Relaxed point defects in Sr4HfO6 (R-3c)

Each is one defect in a periodic cell, named by the atoms that it adds and removes. Nearby atoms may have rearranged, and its site needn't be the most stable one. Unless it was free, the lattice is the bulk crystal's, which may come from another functional.

Hf in place of one O atom (Hf7O35Sr24, charge +6), loosely relaxed in r2SCAN:
66
Lattice="4.9622 -8.5948 0 -4.9622 -8.5948 0 0 0 -12.1205" pbc="T T T"
O -0.634 -9.74 -11.37
Sr 1.346 -14.274 -11.342
O -0.963 -12.72 -11.33
O 1.684 -11.729 -11.279
Sr -3.307 -11.164 -11.121
Sr 1.803 -8.717 -11.115
O 3.846 -7.179 -11.089
Sr -0.218 -5.746 -11.124
O -3.323 -8.196 -10.981
O -0.671 -1.409 -10.924
Hf -0.06 -11.212 -10.275
Sr 2.879 -5.334 -9.499
O 0.919 -7.068 -9.351
O 0.591 -4.128 -9.357
Sr -0.041 -16.814 -9.196
Sr -1.513 -8.469 -9.162
O -1.815 -5.859 -9.196
Sr -1.655 -2.874 -9.225
O -1.578 -11.241 -8.893
O 1.125 -10.222 -8.935
Hf -0.088 -5.679 -8.133
O -0.249 -14.106 -7.873
O 3.892 -9.622 -7.428
O -3.342 -8.573 -7.382
Sr 1.426 -2.834 -7.25
Sr 0.192 -11.516 -7.215
Sr 1.681 -8.433 -7.215
O 1.85 -5.408 -7.097
O -0.544 -7.246 -6.826
Sr -2.926 -6.06 -6.848
O -0.977 -4.386 -6.767
Hf -1.298 -13.983 -6.252
Hf -4.827 -8.68 -6.091
O 3.524 -7.317 -5.663
O -1.723 -12.067 -5.506
O 0.778 -10.152 -5.354
O 0.529 -13.344 -5.228
Sr -1.542 -8.759 -5.07
Sr 0.355 -5.732 -5.056
O 0.475 -1.725 -5.074
Sr 3.242 -11.425 -5.04
O -3.755 -7.549 -4.717
Hf -0.03 -11.621 -4.099
Sr -0.85 -15.108 -3.404
O -0.869 -7.112 -3.326
O -0.534 -4.216 -3.271
O 1.799 -6.052 -3.097
Sr -2.921 -5.583 -3.079
O 1.654 -11.51 -2.964
O -1.045 -10.178 -3.03
Sr -4.485 -9.143 -3.011
Sr 1.885 -3.326 -2.96
Sr 1.301 -8.682 -2.883
O -0.822 -12.924 -2.654
Hf 0.04 -5.791 -2.006
O 3.433 -8.939 -1.564
O 0.64 -15.666 -1.461
Sr 0.051 -11.401 -1.094
O -3.755 -10.006 -1.068
Sr -1.783 -8.354 -0.989
Sr -1.4 -2.925 -1.027
O -1.723 -5.587 -0.896
O 0.661 -7.346 -0.764
Sr 3.023 -5.792 -0.752
O 0.967 -4.408 -0.712
Hf -0.021 -17.148 -0.119

Hf in place of one O atom (Hf7O35Sr24, charge -2, atomic moments summing to 0.8 μB), loosely relaxed in r2SCAN:
66
Lattice="4.9622 -8.5948 0 -4.9622 -8.5948 0 0 0 -12.1205" pbc="T T T"
O -1.053 -12.782 -11.44
O -0.675 -9.906 -11.324
O 1.66 -11.801 -11.191
Sr -3.25 -11.213 -11.151
O 3.846 -7.309 -11.157
Sr -0.34 -5.735 -11.154
Sr 1.701 -8.866 -11.139
O -3.279 -8.305 -10.96
O -0.641 -1.6 -10.96
Sr 1.198 -14.357 -10.898
Sr 2.588 -5.646 -10.059
Hf -0.126 -11.455 -10.04
O 0.684 -7.187 -9.476
O 0.599 -4.218 -9.388
Sr -1.52 -8.564 -9.069
Sr 4.933 -8.591 -9.11
O -1.796 -5.766 -9.136
Sr -1.746 -3.041 -9.028
O -1.793 -11.069 -8.925
O 1.026 -10.202 -8.91
O 0.15 -13.174 -8.839
Hf -0.008 -5.755 -8.112
Hf -1.056 -14.418 -7.695
O 4.091 -10.001 -7.28
O -3.219 -8.825 -7.21
Sr 1.751 -8.531 -7.135
O 1.942 -5.743 -7.094
Sr 0.021 -11.505 -6.963
Sr 1.455 -2.821 -7.05
O -0.602 -7.269 -6.814
Sr -2.985 -5.885 -6.77
O -0.665 -4.391 -6.737
Hf 0.012 -17.103 -6.116
O 0.636 -9.848 -5.159
O -1.626 -11.75 -5.084
Sr 3.308 -11.271 -5.087
Sr 0.311 -5.794 -5.053
O 1.191 -12.782 -5.011
Sr -1.762 -8.82 -5.015
O 3.336 -8.415 -4.813
O 0.753 -1.617 -4.832
Sr -1.106 -14.357 -4.665
O -3.853 -7.278 -4.713
Hf 0.091 -11.424 -3.961
O -0.91 -7.068 -3.322
O -0.507 -4.189 -3.267
O 1.804 -5.98 -3.144
Sr 0.052 -0.138 -3.072
Sr -3.12 -11.672 -3.015
Sr 1.466 -8.629 -3.012
Sr -3.109 -5.556 -2.974
O -0.543 -13.009 -2.671
O 1.768 -11.173 -2.718
O -0.992 -10.098 -2.712
Hf 0.045 -5.756 -2.016
O 0.651 -15.689 -1.32
O 3.293 -8.924 -1.299
O -3.88 -10.019 -1.234
Sr 3.268 -5.957 -1.117
Sr 0.093 -11.44 -0.952
Sr -1.778 -8.409 -1.031
Sr -1.39 -2.894 -1.018
O -1.729 -5.513 -0.921
O 0.578 -7.347 -0.771
O 0.996 -4.442 -0.702
Hf -0.004 -0.034 -0.071

Hf in place of one O atom (Hf7O35Sr24, charge -4, atomic moments summing to 1 μB), loosely relaxed in r2SCAN:
66
Lattice="4.9622 -8.5948 0 -4.9622 -8.5948 0 0 0 -12.1205" pbc="T T T"
O -1.126 -12.755 -11.461
O -0.693 -9.889 -11.322
O 1.643 -11.842 -11.17
Sr -3.273 -11.226 -11.155
O 3.838 -7.273 -11.17
Sr -0.373 -5.696 -11.177
Sr 1.678 -8.852 -11.092
O -3.298 -8.286 -10.955
O -0.657 -1.606 -10.981
Sr 1.159 -14.359 -10.844
Hf -0.173 -11.474 -10.023
Sr 2.595 -5.64 -9.971
O 0.57 -7.201 -9.59
O 0.54 -4.213 -9.418
O -1.889 -5.762 -9.181
Sr -1.573 -8.568 -9.077
Sr 4.888 -8.608 -9.103
Sr 3.188 -11.637 -8.995
O -1.855 -11.039 -8.958
O -0.014 -13.196 -8.861
O 0.984 -10.225 -8.913
Hf -0.069 -5.793 -8.145
Hf -1.103 -14.535 -7.603
O 1.826 -5.97 -7.365
O 4.069 -10.02 -7.243
O -3.249 -8.832 -7.185
Sr 1.727 -8.579 -7.171
Sr -0.015 -11.536 -6.969
Sr 1.442 -2.804 -7.016
O -0.665 -7.318 -6.87
O -0.663 -4.408 -6.759
Sr -2.972 -5.875 -6.726
Hf -0.021 -17.065 -6.102
Sr 3.323 -11.274 -5.102
O 0.717 -9.826 -5.142
Sr 0.375 -5.838 -5.119
O 1.17 -12.782 -4.967
O -1.584 -11.51 -5.044
Sr -1.759 -8.828 -5.033
O 0.741 -1.64 -4.793
O 3.36 -8.433 -4.728
O -3.805 -7.287 -4.68
Sr -1.057 -14.373 -4.567
Hf 0.117 -11.37 -3.942
O -0.901 -7.068 -3.326
O -0.518 -4.192 -3.293
Sr -3.114 -11.676 -3.059
Sr -4.876 -8.73 -3.065
O 1.818 -5.988 -3.11
Sr 1.492 -8.612 -2.986
Sr -3.103 -5.548 -2.976
O 1.8 -11.163 -2.68
O -0.92 -10.032 -2.66
O -0.572 -12.944 -2.641
Hf 0.043 -5.747 -2.06
O 0.638 -15.662 -1.312
O 3.301 -8.924 -1.288
O -3.857 -9.997 -1.227
Sr 3.244 -5.918 -1.084
Sr -1.762 -8.394 -1.009
Sr -1.381 -2.892 -1.022
Sr 0.102 -11.421 -0.922
O -1.745 -5.512 -0.948
O 0.587 -7.312 -0.765
O 0.95 -4.396 -0.737
Hf 4.948 -8.612 -0.058

Hf in place of one O atom (Hf7O35Sr24, charge +3, atomic moments summing to 0.6 μB), loosely relaxed in r2SCAN:
66
Lattice="4.9622 -8.5948 0 -4.9622 -8.5948 0 0 0 -12.1205" pbc="T T T"
O -0.883 -12.762 -11.377
Sr 1.314 -14.288 -11.206
O 1.715 -11.741 -11.167
Sr -3.293 -11.183 -11.186
O -0.599 -9.794 -11.232
Sr 1.795 -8.72 -11.192
Sr -0.272 -5.775 -11.163
O 3.876 -7.195 -11.062
O -3.273 -8.257 -10.99
O -0.604 -1.497 -10.914
Hf -0.078 -11.326 -10.147
Sr 2.778 -5.394 -9.759
O 0.743 -7.211 -9.443
O 0.558 -4.219 -9.411
Sr -0.002 -17.011 -9.157
O -1.869 -5.87 -9.198
Sr -1.676 -3.004 -9.169
Sr -1.542 -8.553 -9.142
O -1.734 -11.32 -8.957
O 1.06 -10.549 -8.682
O -0.098 -13.96 -8.251
Hf -0.109 -5.798 -8.167
O 4.032 -9.972 -7.355
O -3.209 -8.885 -7.298
Sr 1.567 -8.721 -7.225
O 1.816 -5.546 -7.204
Sr 1.388 -2.948 -7.201
Hf 3.619 -6.321 -7.06
Sr -0.178 -11.775 -6.989
O -0.597 -7.306 -6.84
Sr -2.979 -5.996 -6.81
O -0.846 -4.444 -6.781
Hf -4.804 -8.798 -6.1
O 3.321 -7.754 -5.548
O 0.721 -9.919 -5.276
O 1.099 -12.859 -5.09
O -1.651 -11.678 -5.068
Sr 3.253 -11.456 -5.063
Sr 0.392 -5.79 -5.087
Sr -1.636 -8.794 -5.018
O -3.887 -7.365 -4.816
O 0.531 -1.668 -4.794
Sr -0.968 -14.328 -4.238
Hf 0.113 -11.367 -3.976
O -0.884 -7.027 -3.338
O -0.483 -4.188 -3.282
O 1.85 -5.99 -3.098
Sr -3.093 -11.639 -2.987
Sr -2.993 -5.534 -3.003
Sr -0.038 -0.104 -3.046
Sr 1.365 -8.563 -2.927
O 1.838 -11.154 -2.819
O -0.87 -9.97 -2.77
O -0.565 -12.808 -2.55
Hf 0.078 -5.713 -2.027
O 0.609 -15.618 -1.384
O -3.917 -9.931 -1.268
O 3.262 -8.857 -1.26
Sr -1.785 -8.337 -1.071
Sr 0.203 -11.291 -0.976
Sr 3.24 -5.828 -0.985
Sr -1.344 -2.86 -1.04
O -1.718 -5.489 -0.904
O 0.586 -7.34 -0.788
O 1.036 -4.419 -0.678
Hf -0.011 -17.146 -0.068

Hf in place of one O atom (Hf7O35Sr24, charge +1, atomic moments summing to 0.6 μB), loosely relaxed in r2SCAN:
66
Lattice="4.9622 -8.5948 0 -4.9622 -8.5948 0 0 0 -12.1205" pbc="T T T"
O -0.954 -12.798 -11.456
O -0.641 -9.948 -11.253
O 1.703 -11.801 -11.163
Sr 1.235 -14.341 -11.109
Sr -3.249 -11.194 -11.136
Sr 1.717 -8.855 -11.141
O 3.871 -7.282 -11.133
Sr -0.414 -5.772 -11.13
O -3.269 -8.3 -10.934
O -0.612 -1.57 -10.878
Sr 2.536 -5.584 -10.187
Hf -0.079 -11.494 -10.053
O 0.698 -7.186 -9.453
O 0.567 -4.229 -9.372
Sr -0.049 -17.048 -9.114
Sr -1.493 -8.606 -9.083
O -1.838 -5.849 -9.119
Sr -1.704 -3.01 -9.101
O -1.738 -11.191 -8.867
O 0.201 -13.355 -8.814
O 1.066 -10.309 -8.808
Hf -0.067 -5.769 -8.109
Hf -1.19 -14.291 -7.686
O 3.973 -9.889 -7.31
O -3.277 -8.739 -7.283
Sr 1.749 -8.508 -7.095
Sr 1.433 -2.858 -7.097
Sr -0.016 -11.492 -6.964
O 1.869 -5.671 -7.01
O -0.603 -7.276 -6.788
Sr -2.994 -5.976 -6.782
O -0.799 -4.36 -6.766
Hf -4.919 -8.629 -6.04
O 1.198 -12.755 -5.157
O 0.66 -9.868 -5.223
O -1.63 -11.693 -5.117
Sr 3.292 -11.288 -4.991
Sr -1.711 -8.809 -4.992
Sr 0.26 -5.744 -5.035
O 0.728 -1.602 -4.869
O 3.328 -8.394 -4.822
Sr -1.146 -14.371 -4.682
O -3.874 -7.29 -4.746
Hf 0.103 -11.424 -3.977
O -0.915 -7.054 -3.297
O -0.477 -4.146 -3.219
O 1.799 -5.965 -3.137
Sr -3.083 -11.684 -3.003
Sr 1.465 -8.609 -3.016
Sr -3.09 -5.554 -3.003
Sr 0.045 -0.13 -3.038
O 1.796 -11.188 -2.78
O -0.506 -13.006 -2.717
O -0.949 -10.09 -2.743
Hf 0.06 -5.754 -1.987
O 0.671 -15.692 -1.308
O 3.293 -8.918 -1.262
O -3.89 -10.032 -1.213
Sr 3.303 -5.964 -1.158
Sr 0.142 -11.413 -0.968
Sr -1.77 -8.413 -1.04
Sr -1.361 -2.896 -1.029
O -1.747 -5.493 -0.918
O 0.563 -7.359 -0.742
O 1.037 -4.505 -0.612
Hf 0.003 -0.042 -0.044

Hf in place of one O atom (Hf7O35Sr24, charge +5, atomic moments summing to 0.3 μB), relaxed in r2SCAN:
66
Lattice="4.9622 -8.5948 0 -4.9622 -8.5948 0 0 0 -12.1205" pbc="T T T"
O -0.619 -9.784 -11.402
Sr 1.332 -14.306 -11.261
O -0.982 -12.725 -11.345
O 1.683 -11.784 -11.237
Sr -3.302 -11.196 -11.126
Sr 1.81 -8.755 -11.146
Sr -0.22 -5.793 -11.134
O 3.86 -7.178 -11.022
O -3.315 -8.204 -10.949
O -0.62 -1.431 -10.805
Hf -0.073 -11.235 -10.261
Sr 2.849 -5.36 -9.572
O 0.577 -4.151 -9.388
O 0.929 -7.077 -9.343
Sr -1.507 -8.48 -9.162
O -1.814 -5.869 -9.192
Sr -1.671 -2.917 -9.187
Sr -0.064 -16.883 -9.131
O 1.135 -10.166 -8.976
O -1.617 -11.125 -8.912
O -0.158 -13.726 -8.065
Hf -0.077 -5.69 -8.136
O 3.921 -9.745 -7.338
O -3.35 -8.572 -7.338
Sr 1.393 -2.811 -7.262
Sr 0.179 -11.305 -7.204
Sr 1.757 -8.382 -7.163
O 1.864 -5.354 -7.135
Sr -2.95 -6.054 -6.865
O -0.523 -7.252 -6.814
O -0.974 -4.39 -6.788
Hf -1.215 -13.803 -6.436
O 3.759 -7.139 -6.073
Hf -4.817 -8.743 -6.006
O -1.696 -11.991 -5.528
O 0.562 -13.292 -5.291
O 0.747 -10.087 -5.285
Sr 0.342 -5.697 -5.06
Sr 3.278 -11.385 -5.009
Sr -1.584 -8.77 -5.01
O 0.677 -1.804 -5.022
O -3.786 -7.579 -4.631
Hf -0.023 -11.618 -4.093
Sr -0.902 -15.079 -3.651
O -0.898 -7.094 -3.337
O -0.525 -4.203 -3.234
O 1.778 -6.079 -3.116
O 1.663 -11.552 -2.961
O -1.024 -10.197 -2.976
Sr -2.968 -5.628 -3.04
Sr 1.884 -3.299 -2.986
Sr 0.265 -0.581 -2.98
Sr 1.356 -8.757 -2.874
O -0.814 -12.949 -2.688
Hf 0.038 -5.818 -2.01
O 0.469 -15.693 -1.476
O 3.294 -9.062 -1.27
Sr 0.073 -11.451 -1.085
O -3.809 -10.014 -1.056
Sr -1.791 -8.397 -1.033
Sr -1.398 -2.985 -0.976
O -1.753 -5.63 -0.883
O 0.638 -7.362 -0.765
Sr 3.072 -5.856 -0.819
O 0.969 -4.447 -0.702
Hf 4.925 -8.584 -0.062

Hf in place of one O atom (Hf7O35Sr24, charge -1, atomic moments summing to 1.5 μB), loosely relaxed in r2SCAN:
66
Lattice="4.9622 -8.5948 0 -4.9622 -8.5948 0 0 0 -12.1205" pbc="T T T"
O -1.031 -12.773 -11.47
O -0.663 -9.897 -11.339
O 1.685 -11.801 -11.181
Sr -3.249 -11.189 -11.155
O 3.825 -7.293 -11.15
Sr 1.692 -8.844 -11.141
Sr -0.391 -5.723 -11.144
Sr 1.178 -14.343 -10.916
O -3.289 -8.297 -10.936
O -0.63 -1.588 -10.924
Hf -0.117 -11.438 -10.063
Sr 2.567 -5.573 -10.112
O 0.684 -7.161 -9.495
O 0.598 -4.209 -9.378
Sr -1.516 -8.566 -9.076
Sr 4.911 -8.542 -9.096
O -1.811 -5.766 -9.123
O -1.796 -11.056 -8.956
Sr -1.731 -3.026 -9.047
O 0.096 -13.181 -8.858
O 1.037 -10.212 -8.9
Hf -0.016 -5.756 -8.113
Hf -1.065 -14.434 -7.717
O 4.022 -9.945 -7.263
O -3.231 -8.836 -7.219
Sr 1.732 -8.544 -7.096
O 1.931 -5.799 -7.08
Sr 1.497 -2.845 -7.08
Sr 0.023 -11.498 -6.993
O -0.613 -7.269 -6.816
Sr -2.955 -5.936 -6.755
O -0.657 -4.37 -6.74
Hf -4.91 -8.612 -6.048
O 0.626 -9.854 -5.183
O 1.188 -12.787 -5.072
O -1.638 -11.752 -5.099
Sr 3.303 -11.302 -5.052
Sr -1.73 -8.821 -4.997
Sr 0.292 -5.788 -5.042
O 3.332 -8.428 -4.798
O 0.754 -1.607 -4.819
Sr -1.131 -14.376 -4.677
O -3.857 -7.294 -4.716
Hf 0.089 -11.437 -3.985
O -0.905 -7.069 -3.307
O -0.471 -4.169 -3.248
O 1.809 -5.988 -3.142
Sr -3.092 -11.676 -2.999
Sr 1.468 -8.636 -3.011
Sr -3.103 -5.555 -2.983
Sr 0.044 -0.131 -3.037
O 1.784 -11.196 -2.762
O -0.526 -13.022 -2.698
O -0.976 -10.102 -2.724
Hf 0.056 -5.756 -2.006
O 0.647 -15.683 -1.307
O 3.285 -8.932 -1.277
O -3.886 -10.015 -1.22
Sr 3.285 -5.954 -1.137
Sr 0.124 -11.439 -0.965
Sr -1.778 -8.41 -1.026
Sr -1.379 -2.889 -1.019
O -1.729 -5.499 -0.935
O 0.569 -7.342 -0.754
O 1.018 -4.472 -0.656
Hf -0.01 -0.027 -0.048

Hf in place of one O atom (Hf7O35Sr24, charge -3, atomic moments summing to 1.4 μB), loosely relaxed in r2SCAN:
66
Lattice="4.9622 -8.5948 0 -4.9622 -8.5948 0 0 0 -12.1205" pbc="T T T"
O -1.1 -12.737 -11.469
O -0.677 -9.876 -11.318
O 1.65 -11.817 -11.179
Sr -3.263 -11.225 -11.151
O 3.826 -7.297 -11.152
Sr -0.296 -5.717 -11.159
Sr 1.679 -8.829 -11.124
O -3.301 -8.3 -10.955
O -0.663 -1.606 -10.97
Sr 1.205 -14.353 -10.874
Hf -0.14 -11.461 -10.033
Sr 2.657 -5.612 -9.974
O 0.683 -7.182 -9.489
O 0.581 -4.201 -9.382
O -1.822 -5.763 -9.152
Sr -1.528 -8.563 -9.069
Sr 4.924 -8.6 -9.109
Sr 3.206 -11.632 -9.026
O 0.055 -13.186 -8.875
O -1.818 -11.047 -8.937
O 1.014 -10.196 -8.905
Hf -0.027 -5.753 -8.122
Hf -1.098 -14.518 -7.612
O 4.057 -10.008 -7.275
O -3.235 -8.834 -7.201
Sr 1.708 -8.568 -7.128
O 1.884 -5.786 -7.141
Sr 1.419 -2.795 -7.057
Sr -0.009 -11.565 -6.979
O -0.625 -7.284 -6.831
Sr -2.993 -5.881 -6.746
O -0.67 -4.381 -6.744
Hf -0.024 -17.067 -6.116
O 0.623 -9.861 -5.174
O -1.632 -11.76 -5.084
Sr 3.304 -11.268 -5.087
Sr 0.316 -5.8 -5.069
O 1.181 -12.791 -4.988
Sr -1.788 -8.817 -5.022
O 3.318 -8.444 -4.773
O 0.751 -1.636 -4.823
O -3.854 -7.282 -4.686
Sr -1.087 -14.379 -4.595
Hf 0.079 -11.419 -3.958
O -0.926 -7.066 -3.333
O -0.537 -4.187 -3.297
O 1.796 -5.972 -3.142
Sr 0.053 -0.151 -3.074
Sr -3.133 -11.676 -3.021
Sr 1.456 -8.619 -3.012
Sr -3.112 -5.556 -2.966
O 1.76 -11.159 -2.714
O -1.001 -10.083 -2.714
O -0.554 -12.979 -2.644
Hf 0.024 -5.744 -2.037
O 0.633 -15.681 -1.316
O 3.279 -8.927 -1.294
O -3.884 -10.006 -1.226
Sr 3.234 -5.924 -1.084
Sr -1.785 -8.399 -1.018
Sr -1.401 -2.891 -1.021
Sr 0.093 -11.411 -0.937
O -1.735 -5.511 -0.923
O 0.575 -7.336 -0.796
O 0.956 -4.392 -0.767
Hf 4.938 -8.618 -0.064

Hf in place of one Sr atom (Hf7O36Sr23, charge +2), relaxed in r2SCAN:
66
Lattice="4.9622 -8.5948 0 -4.9622 -8.5948 0 0 0 -12.1205" pbc="T T T"
Hf -4.96 -8.593 -12.07
O -1.007 -12.848 -11.319
O 1.71 -11.637 -11.32
O -0.696 -9.889 -11.319
Sr 1.424 -14.285 -11.051
Sr 0.004 -5.729 -11.129
Sr -3.154 -11.274 -11.05
Sr 1.74 -8.818 -11.049
O -3.433 -8.398 -10.551
O -0.59 -1.421 -10.553
O 4.032 -7.371 -10.55
Hf 0.003 -11.46 -10.083
O 1.014 -7.08 -9.324
O -1.673 -5.928 -9.324
O 0.668 -4.176 -9.323
Sr -1.775 -14.107 -9.093
Hf -4.959 -8.595 -9.094
Sr -1.402 -8.595 -9.094
Sr -1.774 -3.082 -9.096
O 0.67 -13.011 -8.866
O -1.673 -11.262 -8.865
O 1.01 -10.106 -8.864
Hf 0.002 -5.729 -8.106
O -0.586 -15.766 -7.639
O 4.029 -9.816 -7.64
O -3.433 -8.795 -7.639
Sr 0.005 -11.46 -7.06
Sr 1.739 -8.37 -7.139
Sr -3.154 -5.915 -7.14
Sr 1.424 -2.905 -7.138
O -0.695 -7.3 -6.869
O 1.71 -5.551 -6.868
O -1.007 -4.341 -6.869
Hf -4.96 -8.596 -6.12
O 1.058 -12.799 -5.245
O -1.684 -11.702 -5.247
O 0.636 -9.873 -5.244
Sr 0.001 -5.729 -5.074
Sr -1.437 -14.291 -5.032
Sr 3.174 -11.291 -5.031
Sr -1.728 -8.798 -5.033
O 3.304 -8.38 -4.962
O -3.943 -7.267 -4.961
O 0.646 -1.549 -4.963
Hf 0.002 -11.459 -4.035
O -1.059 -7.077 -3.26
O 1.701 -5.974 -3.26
O -0.635 -4.134 -3.258
Sr -3.174 -11.69 -3.034
Sr -4.957 -8.594 -3.033
Sr 1.396 -8.594 -3.034
Sr -3.175 -5.5 -3.033
O -0.635 -13.055 -2.809
O 1.7 -11.216 -2.806
O -1.059 -10.112 -2.808
Hf 0.002 -5.73 -2.033
O 0.648 -15.639 -1.106
O -3.943 -9.924 -1.108
O 3.304 -8.807 -1.108
Sr 0 -11.459 -0.992
Sr -1.729 -8.391 -1.034
Sr 3.175 -5.9 -1.036
Sr -1.436 -2.897 -1.034
O 0.635 -7.316 -0.824
O -1.685 -5.486 -0.822
O 1.057 -4.39 -0.823

Hf in place of one Sr atom (Hf7O36Sr23, charge +1, atomic moments summing to 0.4 μB), loosely relaxed in r2SCAN:
66
Lattice="4.9622 -8.5948 0 -4.9622 -8.5948 0 0 0 -12.1205" pbc="T T T"
Hf -4.957 -8.595 -12.066
O -1 -12.85 -11.32
O 1.709 -11.629 -11.316
O -0.701 -9.895 -11.315
Sr 1.422 -14.291 -11.054
Sr -3.164 -11.272 -11.053
Sr 1.745 -8.816 -11.054
Sr 0.004 -5.729 -11.132
O -3.426 -8.373 -10.532
O 4.007 -7.382 -10.535
O -0.57 -1.439 -10.537
Hf 0.003 -11.461 -10.08
O 1.012 -7.082 -9.327
O -1.671 -5.926 -9.326
O 0.673 -4.18 -9.324
Sr -1.769 -14.112 -9.092
Hf -4.957 -8.597 -9.094
Sr -1.403 -8.597 -9.094
Sr -1.769 -3.081 -9.097
O 0.673 -13.008 -8.862
O -1.672 -11.266 -8.863
O 1.01 -10.108 -8.861
Hf 0.004 -5.73 -8.109
O -0.567 -15.753 -7.652
O 4.006 -9.81 -7.657
O -3.426 -8.822 -7.653
Sr 0.002 -11.46 -7.054
Sr 1.745 -8.374 -7.133
Sr -3.164 -5.92 -7.134
Sr 1.423 -2.898 -7.134
O -0.702 -7.294 -6.874
O 1.709 -5.559 -6.869
O -1.003 -4.341 -6.872
Hf -4.958 -8.598 -6.123
O 1.055 -12.799 -5.239
O -1.686 -11.699 -5.24
O 0.64 -9.874 -5.24
Sr -0.001 -5.728 -5.076
Sr -1.426 -14.312 -4.991
Sr 3.184 -11.279 -5.013
Sr -1.735 -8.796 -5.022
O 3.286 -8.361 -5.016
O -3.902 -7.274 -5.01
O 0.63 -1.578 -5.012
Hf 0.002 -11.455 -4.027
O -1.055 -7.075 -3.269
O 1.685 -5.95 -3.27
O -0.648 -4.142 -3.268
Sr 1.748 -14.136 -3.029
Sr 1.443 -8.583 -3.036
Sr 4.955 -8.585 -3.034
Sr 1.755 -3.046 -3.037
O -0.646 -13.029 -2.799
O 1.697 -11.221 -2.803
O -1.047 -10.107 -2.799
Hf -0.002 -5.726 -2.044
O 0.643 -15.617 -1.052
O -3.904 -9.92 -1.059
O 3.289 -8.843 -1.055
Sr 3.191 -5.919 -1.078
Sr -1.432 -2.888 -1.054
Sr 0.003 -11.458 -0.993
Sr -1.736 -8.394 -1.048
O 0.637 -7.31 -0.831
O -1.688 -5.489 -0.826
O 1.053 -4.389 -0.828
